Relaxed structures: amorphous Ga22Ge15Se63

A learned potential made each cell by melting and quenching, and DFT then relaxed it at 0 K.

A cell of the glass, with its volume free (Ga22Ge15Se63), relaxed in r2SCAN+rVV10:
100
Lattice="14.1013 0 0 0 14.1013 0 0 0 14.1013" pbc="T T T"
Se 13.86 3.066 0.048
Ge 11.546 3.453 0.078
Se 10.331 1.348 0.391
Se 13.1 6.72 0.462
Se 2.631 5.448 0.809
Se 9.866 7.983 0.821
Se 4.236 12.286 0.841
Se 4.007 2.111 1.047
Ga 8.575 9.897 1.008
Ge 2.847 0.029 1.285
Ge 0.384 5.052 1.358
Se 6.288 9.851 1.639
Se 13.009 10.344 1.607
Se 10.586 4.615 1.942
Ga 11.959 8.223 2.003
Se 9.318 11.989 2.191
Se 12.772 13.92 2.537
Se 5.923 6.174 2.638
Ga 9.516 2.558 2.681
Se 7.09 2.896 2.826
Ge 11.76 11.82 2.865
Ga 3.511 5.829 3.009
Se 2.868 10.73 3.441
Se 0.149 4.141 3.517
Ga 6.374 8.399 3.502
Se 2.292 0.46 3.638
Se 6.12 13.379 3.562
Ga 12.106 5.068 3.922
Se 8.808 8.531 4.045
Se 2.057 7.276 4.181
Se 9.906 0.955 4.317
Se 12.339 7.461 4.348
Ga 7.523 1.09 4.416
Se 3.801 3.791 4.373
Ge 9.025 11.015 4.444
Ga 14.03 0.071 4.547
Ge 6.31 4.588 4.626
Ga 2.708 12.488 4.983
Ge 3.245 9.096 5.074
Se 11.29 11.119 5.086
Se 10.445 4.473 5.498
Se 5.517 8.96 5.601
Se 0.335 12.159 5.818
Se 13.999 2.024 5.884
Ge 6.038 13.205 5.886
Ga 10.729 6.73 6.171
Se 8.794 8.125 6.366
Se 7.94 11.732 6.409
Ga 2.81 4.397 6.526
Se 6.718 1.232 6.665
Se 0.654 5.736 6.822
Se 4.025 12.638 6.944
Se 2.353 9.575 7.213
Se 4.278 6.185 7.462
Se 12.909 9.583 7.675
Ga 2.171 7.358 7.905
Ga 13.178 1.401 7.979
Se 3.183 2.655 8.091
Ga 13.497 11.794 8.134
Se 11.607 13.539 8.124
Se 11.717 3.232 8.563
Se 11.287 6.575 8.595
Ga 13.341 5.113 8.699
Ga 4.55 4.322 9.021
Se 7.009 4.215 9.209
Ge 7.737 6.907 9.261
Se 9.252 9.559 9.316
Ga 11.6 8.855 9.463
Se 7.292 12.626 9.619
Se 0.612 1.052 9.827
Se 5.655 8.496 9.771
Se 0.7 11.978 10.142
Se 9.222 1.512 10.401
Se 1.741 7.678 10.352
Ge 11.014 14.09 10.399
Ge 8.79 11.283 10.83
Ga 12.34 3.404 10.918
Se 0.11 4.814 10.86
Se 4.609 1.379 11.192
Ge 3.966 7.456 11.194
Ge 0.453 9.874 11.197
Se 4.114 11.653 11.205
Ga 5.783 13.35 11.347
Se 4.139 5.033 11.377
Se 12.995 1.022 11.459
Ga 6.602 4.827 11.484
Se 12.509 8.84 11.664
Se 8.122 6.702 11.801
Se 10.743 12.245 11.82
Ga 6.586 8.582 12.076
Se 10.644 4.424 12.267
Ga 8.673 1.54 12.729
Se 7.621 10.616 12.826
Ge 2.767 11.968 13.103
Ge 5.435 1.692 13.343
Se 4.621 8.172 13.333
Se 1.465 9.97 13.324
Se 7.155 3.435 13.402
Se 6.989 13.939 13.505
Se 1.296 13.803 13.614

A cell of the glass, with its volume free (Ga22Ge15Se63), relaxed in r2SCAN+rVV10:
100
Lattice="14.2135 0 0 0 14.2135 0 0 0 14.2135" pbc="T T T"
Ga 13.999 0.761 0.04
Se 6.734 2.707 0.204
Ga 13.876 7.97 0.269
Se 1.937 8.516 0.426
Se 13.441 5.665 0.556
Se 1.472 13.348 0.632
Ga 3.172 0.814 0.929
Se 12.34 9.465 1.46
Se 3.295 3.13 1.6
Ga 10.58 7.746 1.689
Se 5.203 13.913 1.763
Se 13.697 2.272 1.915
Se 10.072 2.551 1.97
Se 7.707 5.385 2.05
Ga 5.543 2.128 2.238
Se 4.934 7.85 2.492
Se 8.833 9.163 2.461
Ge 7.275 7.503 2.917
Se 2.796 11.261 3.035
Se 12.99 12.682 3.003
Ge 9.693 4.552 3.158
Se 11.435 6.131 3.151
Ga 1.565 2.888 3.276
Se 6.662 11.148 3.303
Ge 13.692 0.592 3.736
Ge 4.734 12.46 3.666
Se 0.309 4.751 4.091
Se 8.785 13.931 4.109
Ga 10.211 1.806 4.249
Se 1.424 8.131 4.167
Se 6.243 2.796 4.341
Se 1.744 0.799 4.428
Ge 4.682 7.536 4.817
Ge 2.206 10.191 5.073
Ga 13.053 11.648 5.139
Ga 6.788 0.688 5.241
Se 11.912 9.533 5.234
Se 12.323 1.514 5.38
Se 9.503 3.814 5.372
Se 7.081 7.563 5.405
Ga 6.741 10.075 5.401
Se 3.805 5.527 5.614
Ge 1.474 6.121 5.587
Se 4.907 13.429 5.772
Se 4.297 9.481 6.251
Ga 9.128 13.032 6.303
Se 0.936 11.606 6.443
Se 11.518 12.813 6.893
Se 10.995 6.72 6.99
Se 8.338 10.881 7.106
Ge 11.017 10.461 7.167
Se 7.976 0.754 7.43
Se 4.51 2.43 7.491
Se 0.843 6.109 7.824
Ga 12.728 5.462 8.064
Se 0.744 0.688 8.247
Se 12.276 3.094 8.566
Se 8.745 4.34 8.689
Ga 5.991 0.896 8.862
Ge 2.853 1.426 8.978
Se 5.379 6.062 8.957
Ga 10.75 7.643 9.152
Se 11.648 9.908 9.301
Ga 4.73 3.851 9.559
Se 4.199 13.728 9.572
Ge 10.707 4.088 9.987
Ga 7.596 5.917 10.014
Se 8.519 8.178 9.983
Se 5.188 9.558 9.988
Se 2.574 3.363 10.343
Se 11.869 13.708 10.419
Ga 0.066 14.186 10.424
Se 12.067 6.083 10.48
Se 6.643 2.511 10.626
Se 1.941 7.67 10.722
Ga 4.303 7.433 10.77
Se 7.131 12.378 10.956
Se 1.255 12.13 11.059
Ga 11.82 1.388 12.02
Ge 5.865 10.573 11.958
Se 0.053 1.834 12.081
Se 10.211 3.064 12.069
Se 13.375 8.98 12.118
Se 7.533 5.434 12.311
Ga 8.25 7.686 12.437
Ge 12.068 12.335 12.511
Se 3.578 1.044 12.737
Ge 5.988 1.334 12.664
Ga 2.865 12.905 12.7
Se 10.018 11.206 12.788
Se 7.474 13.705 12.847
Se 4.566 6.298 12.872
Ge 2.293 6.902 12.944
Ge 0.048 11.096 13.092
Se 0.879 4.988 13.201
Ga 11.341 9.353 13.362
Se 10.378 7.165 13.516
Se 7.129 9.435 13.596
Se 4.268 11.256 13.575
Se 11.684 0 14.094

A cell of the glass, with its volume free (Ga22Ge15Se63), relaxed in r2SCAN+rVV10:
100
Lattice="14.0412 0 0 0 14.0412 0 0 0 14.0412" pbc="T T T"
Se 4.246 4.033 0.065
Se 8.594 9.762 0.116
Se 6.703 1.628 0.288
Se 10.729 3.355 0.324
Se 0.271 12.598 0.4
Ge 5.6 5.92 0.593
Ga 2.791 7.983 0.853
Se 9.726 13.281 1.143
Se 7.64 5.312 1.544
Ga 13.113 8.903 1.523
Se 1.789 1.665 1.659
Se 4.017 11.682 1.735
Ga 10.353 1.472 1.774
Ge 14.012 4.609 1.84
Se 12.201 6.661 1.794
Se 4.848 7.66 1.985
Ga 3.604 3.314 2.238
Se 11.896 10.769 2.275
Ga 0.644 13.715 2.526
Ge 6.979 1.462 2.631
Se 1.31 8.819 2.646
Se 12.416 0.616 3.038
Se 2.19 5.08 3.194
Se 9.011 8.323 3.161
Se 8.964 2.491 3.409
Ge 2.629 10.799 3.389
Se 6.99 13.237 3.458
Se 5.297 2.685 3.773
Ge 10.74 9.645 3.991
Se 12.838 4.481 4.235
Se 1.309 12.478 4.422
Ge 12.926 2.174 4.793
Se 6.138 6.406 5.055
Se 4.074 10.08 5.097
Ga 8.54 7.216 5.192
Ga 1.14 4.365 5.297
Ge 3.741 7.626 5.321
Se 12.204 8.281 5.28
Se 10 11.468 5.381
Ge 6.422 13.77 5.647
Se 1.037 1.983 5.687
Se 9.452 5.064 5.712
Se 12.193 12.168 5.708
Se 11.06 1.726 6.131
Se 4.138 0.097 6.371
Se 7.418 1.868 6.362
Se 3.983 3.947 6.565
Ge 12.856 10.081 6.691
Se 1.237 6.14 6.9
Se 6.931 11.969 7.037
Se 8.283 8.546 7.19
Ge 6.44 7.095 7.305
Se 1.083 10.18 7.305
Ga 5.148 2.125 7.423
Se 4.274 7.84 7.903
Ga 9.442 5.146 8.076
Ga 3.25 5.526 8.189
Ga 11.713 2.276 8.311
Ga 5.195 13.016 8.372
Ga 8.133 1.237 8.63
Se 11.163 6.752 8.746
Se 7.028 5.301 8.768
Se 11.695 10.115 8.754
Se 9.205 13.153 8.78
Se 13.719 3.683 8.877
Se 2.143 0.837 9.227
Se 12.559 0.211 9.388
Se 9.7 3.075 9.382
Ga 13.995 10.052 9.413
Se 4.04 11.383 9.543
Se 5.846 1.152 9.569
Ge 12.858 5.845 10.064
Se 0.606 7.588 10.058
Ge 0.262 1.696 10.276
Se 3.486 4.816 10.445
Ga 2.361 12.773 10.434
Se 8.039 9.424 10.522
Ge 10.539 13.622 10.67
Ga 5.787 5.205 10.971
Se 0.388 11.641 11.115
Se 7.238 3.534 11.829
Se 10.988 11.686 11.904
Se 9.95 1.366 12.092
Ge 8.705 10.968 12.143
Se 12.758 4.988 12.213
Se 7.12 12.732 12.175
Se 9.632 6.342 12.341
Ga 0.836 7.999 12.45
Se 0.131 2.14 12.54
Se 5.725 7.146 12.505
Ga 8.001 8.11 12.54
Se 3.415 13.503 12.588
Se 2.766 9.481 12.931
Se 12.779 9.021 13.105
Ga 11.744 6.813 13.449
Ge 8.389 0.15 13.505
Ga 1.53 0.544 13.555
Ga 8.633 4.438 13.603
Se 1.635 6.214 13.789
Ga 2.506 11.66 13.959

A cell of the glass, with its volume free (Ga22Ge15Se63), relaxed in r2SCAN+rVV10:
100
Lattice="13.9084 0 0 0 13.9084 0 0 0 13.9084" pbc="T T T"
Ge 4.571 5.869 0.297
Ga 10.201 9.356 0.258
Ga 8.623 12.825 0.31
Se 12.646 5.187 0.499
Se 12.672 8.857 0.48
Ga 7.363 2.646 0.69
Se 5.98 8.269 0.66
Se 6.409 11.735 0.734
Ge 10.512 1.628 1.106
Se 2.858 4.071 1.15
Se 3.341 0.136 1.266
Se 12.819 1.465 1.668
Se 9.403 3.777 1.698
Ga 1.452 12.449 1.723
Ge 12.843 7.007 2.023
Ge 7.172 9.808 1.993
Se 2.634 10.321 2.128
Se 9.377 13.841 2.338
Se 9.448 9.576 2.511
Se 6.238 1.922 2.648
Se 1.134 6.951 2.767
Ga 4.529 3.49 2.868
Se 4.984 5.91 2.987
Se 7.282 6.164 3.505
Ge 2.891 0.251 3.713
Ga 1.1 9.183 3.74
Se 0.758 13.263 3.867
Se 11.461 6.627 3.977
Se 12.899 10.25 4.083
Se 6.389 10.032 4.24
Ga 3.935 10.711 4.181
Se 2.61 2.586 4.296
Se 4.669 12.956 4.645
Se 12.207 2.866 4.903
Se 11.319 13.731 5.113
Ga 7.041 7.823 5.246
Ge 12.92 5.095 5.287
Se 1.363 5.647 5.418
Se 2.887 8.811 5.358
Ga 11.816 8.759 5.567
Se 9.961 11.926 5.765
Se 8.843 4.482 6.024
Se 7.572 0.891 6.156
Se 5.5 3.809 6.213
Se 9.486 8.532 6.346
Ge 3.361 3.003 6.64
Ge 10.751 3.338 6.783
Se 2.14 11.678 7.056
Se 5.792 7.73 7.19
Ge 8.331 12.879 7.236
Ga 12.187 0.253 7.301
Se 0.56 1.098 7.335
Ga 9.65 6.34 7.356
Se 13.426 8.302 7.436
Se 1.877 4.638 7.529
Se 12.018 5.331 7.536
Se 6.631 11.222 7.486
Ga 1.805 9.418 7.567
Ga 6.317 2.074 7.793
Se 3.949 1.105 8.017
Ge 6.378 5.514 8.272
Se 10.725 1.787 8.487
Ge 0.773 12.937 8.454
Se 12.49 12.188 8.627
Se 2.903 8.021 9.099
Se 9.076 12.892 9.524
Se 8.801 6.07 9.567
Se 7.381 2.609 9.804
Ge 12.633 8.583 9.788
Se 10.585 9.699 9.843
Ge 7.152 11.531 9.774
Se 4.581 5.449 10.036
Ge 3.799 11.394 10.049
Ga 2.77 1.367 10.172
Se 0.773 2.653 10.36
Se 1.892 13.064 10.624
Se 12.391 6.447 10.75
Ga 9.282 8.001 10.846
Se 7.005 9.342 10.855
Se 5.623 12.877 10.896
Se 0.131 9.994 11.009
Ga 5.708 3.706 11.088
Ga 2.122 8.621 11.254
Se 11.734 0.153 11.666
Se 10.342 3.83 11.66
Se 4.362 1.743 11.96
Se 3.459 10.418 12.402
Ga 10.174 1.689 12.618
Se 0.589 2.481 12.717
Se 1.889 6.855 12.832
Ga 13.455 6.975 12.805
Se 7.851 0.89 12.88
Ga 5.787 9.997 12.897
Se 9.892 11.305 12.871
Se 9.214 7.295 13.217
Se 6.573 4.525 13.275
Ge 13.204 0.426 13.45
Ga 10.26 5.056 13.644
Ga 2.802 2.098 13.738
Se 0.087 12.154 13.754

A cell of the glass, with its volume free (Ga22Ge15Se63), relaxed in r2SCAN+rVV10:
100
Lattice="14.0853 0 0 0 14.0853 0 0 0 14.0853" pbc="T T T"
Ga 13.985 10.654 0.042
Se 7.636 6.994 0.085
Ga 2.682 8.73 0.15
Se 3.745 6.618 0.28
Se 4.785 10.102 0.315
Se 10.583 13.749 0.368
Se 2.964 2.534 0.866
Ge 5.633 7.863 0.958
Se 13.52 2.368 1.169
Ge 10.452 11.489 1.197
Se 9.8 2.962 1.422
Se 8.184 10.822 1.379
Ga 5.093 1.579 1.631
Se 0.835 9.065 1.704
Se 0.531 5.998 2.129
Se 10.888 7.675 2.201
Ga 2.171 0.932 2.603
Ge 11.023 0.965 2.622
Se 6.131 3.476 2.679
Ge 13.987 3.854 2.933
Se 4.219 13.923 2.988
Se 0.222 13.688 3.064
Se 11.62 11.643 3.219
Ga 8.365 2.803 3.347
Se 5.833 8.062 3.278
Ge 12.666 6.68 3.354
Ga 7.477 9.801 3.421
Ga 11.1 9.419 3.835
Se 8.697 0.429 3.858
Se 1.906 2.933 4.101
Ga 1.162 9.043 4.116
Se 12.175 4.573 4.327
Se 2.374 11.118 4.54
Se 6.524 11.85 4.64
Se 2.22 7.074 4.926
Se 13.03 8.467 5.06
Ga 6.238 3.475 5.228
Se 8.552 4.164 5.243
Se 9.045 9.109 5.161
Ge 13.822 0.294 5.278
Se 11.909 1.631 5.665
Se 4.696 5.219 5.739
Ga 4.524 11.313 5.874
Ga 9.767 0.534 6.051
Se 1.36 1.823 6.148
Se 5.699 1.359 6.188
Ga 8.308 11.215 6.204
Se 4.847 8.984 6.668
Se 13.53 12.458 6.701
Ge 1.609 11.567 6.797
Se 10.142 12.435 6.883
Ge 2.666 7.933 7.082
Se 10.831 6.331 7.204
Se 3.506 12.839 7.383
Se 0.359 5.004 7.531
Se 7.55 7.368 7.667
Se 9.21 1.934 8.039
Ge 4.495 4.712 8.008
Se 1.196 9.534 8.043
Ga 6.743 2.082 8.159
Se 7.033 11.22 8.472
Se 3.342 2.808 8.727
Ge 12.567 5.636 8.662
Ge 6.212 8.972 8.683
Se 13.97 1.528 8.815
Ge 9.616 7.584 8.784
Se 6.659 4.351 8.893
Se 3.258 6.602 8.927
Se 10.633 9.643 9.107
Ga 1.15 3.533 9.303
Se 6.361 0.447 10.041
Se 11.642 3.92 10.028
Ga 8.996 11.136 9.973
Ga 8.837 0.651 10.096
Se 12.992 7.258 10.378
Se 0.306 12.232 10.376
Se 10.227 12.97 10.744
Ge 0.461 0.503 10.845
Se 9.131 6.385 10.866
Se 5.532 8.039 10.875
Se 4.075 11.687 10.861
Se 2.737 0.657 11.433
Ge 11.511 5.78 11.457
Se 1.218 4.316 11.747
Ga 6.439 2 11.943
Se 8.893 2.422 11.884
Ge 1.96 11.571 11.937
Ga 7.756 8.032 12.061
Ga 5.468 10.236 12.063
Se 7.945 10.456 12.13
Se 12.812 1.126 12.325
Se 5.076 3.869 12.264
Se 1.216 9.276 12.34
Ga 2.986 2.767 12.487
Ga 13.409 3.366 13.01
Se 11.842 5.138 13.62
Se 11.691 10.342 13.574
Se 6.493 0.482 13.971
Ga 8.776 1.291 14.068
Se 1.456 12.485 14.055

A cell of the glass, with its volume free (Ga22Ge15Se63), relaxed in r2SCAN+rVV10:
100
Lattice="14.1119 0 0 0 14.1119 0 0 0 14.1119" pbc="T T T"
Ga 9.877 3.929 0.309
Ga 4.309 11.7 0.344
Se 11.103 8.108 0.434
Ga 7.007 5.157 0.477
Ge 1.268 4.885 0.71
Se 11.479 2.304 1.182
Ge 8.96 7.693 1.153
Ge 13.025 11.999 1.225
Se 4.32 1.61 1.706
Se 0.055 10.047 1.88
Se 5.246 5.502 1.984
Se 8.937 5.352 2.07
Se 7.577 9.248 2.198
Se 7.366 13.039 2.235
Se 0.882 2.973 2.345
Se 10.922 12.499 2.31
Se 0.204 13.662 2.29
Se 1.76 6.435 2.471
Ga 8.786 11.21 2.744
Se 3.859 12.067 2.694
Ga 1.471 11.717 2.943
Ge 5.296 3.363 2.975
Ga 12.617 3.444 3.045
Se 11.988 5.705 3.38
Ge 1.887 4.529 3.905
Se 7.345 2.565 3.974
Se 4.344 8.114 4.041
Se 11.299 9.186 4.168
Se 11.612 1.747 4.564
Ga 4.073 10.408 4.606
Ga 11.331 11.585 4.556
Se 3.848 3.664 4.826
Se 8.855 11.612 5.141
Ge 13.229 6.124 5.305
Se 8.075 7.53 5.429
Se 1.845 11.192 5.361
Se 5.006 13.833 5.405
Se 0.468 8.05 5.458
Ge 9.519 9.367 5.699
Se 0.555 4.323 5.833
Ge 5.834 8.23 5.875
Ga 13.082 0.557 6.152
Ga 2.856 13.222 6.217
Se 12.668 12.369 6.331
Se 1.325 1.058 6.36
Ga 7.273 2.539 6.37
Se 5.624 10.502 6.447
Se 8.942 4.487 6.548
Ga 10.516 2.549 6.648
Se 8.879 0.695 6.778
Se 5.117 6.343 7.192
Se 12.018 6.338 7.331
Ga 5.349 0.014 7.747
Ge 13.949 7.714 7.733
Se 5.358 2.505 7.844
Se 10.317 9.841 7.827
Se 12.189 1.85 8.161
Se 8.909 5.553 8.736
Se 3.317 13.157 8.65
Ga 1.484 0.622 8.823
Se 13.826 9.727 8.909
Ge 6.569 6.409 9.035
Se 1.383 6.517 9.078
Ge 8.63 0.19 9.229
Ga 9.388 8.159 9.17
Se 6.808 12.882 9.154
Se 1.469 2.919 9.68
Se 7.103 8.555 9.749
Se 10.54 13.034 9.785
Se 0.099 13.126 9.831
Ge 13.065 3.569 9.857
Ga 6.144 2.92 10.15
Ge 1.368 8.591 10.224
Se 3.469 9.647 10.223
Se 8.428 2.245 10.348
Se 5.619 5.155 10.78
Se 11.074 8.096 10.797
Se 4.47 1.644 11.523
Se 12.056 1.861 11.542
Ga 13.673 0.054 11.838
Ga 2.356 2.793 11.972
Ga 10.281 12.604 12.145
Se 10.379 4.659 12.257
Se 0.935 8.531 12.548
Ge 2.877 9.938 12.515
Ga 10.122 6.985 12.613
Se 12.694 12.12 12.894
Se 8.85 10.908 13.072
Se 5.817 13.222 13.127
Se 2.339 12.143 13.157
Se 3.071 4.615 13.343
Se 7.635 7.168 13.289
Se 9.478 0.356 13.373
Se 0.989 1.321 13.409
Ga 13.08 2.819 13.471
Se 7.492 3.026 13.617
Se 13.412 5.165 13.585
Ga 5.553 1.502 13.798
Se 4.702 9.414 13.906
Ge 7.962 12.838 14.097
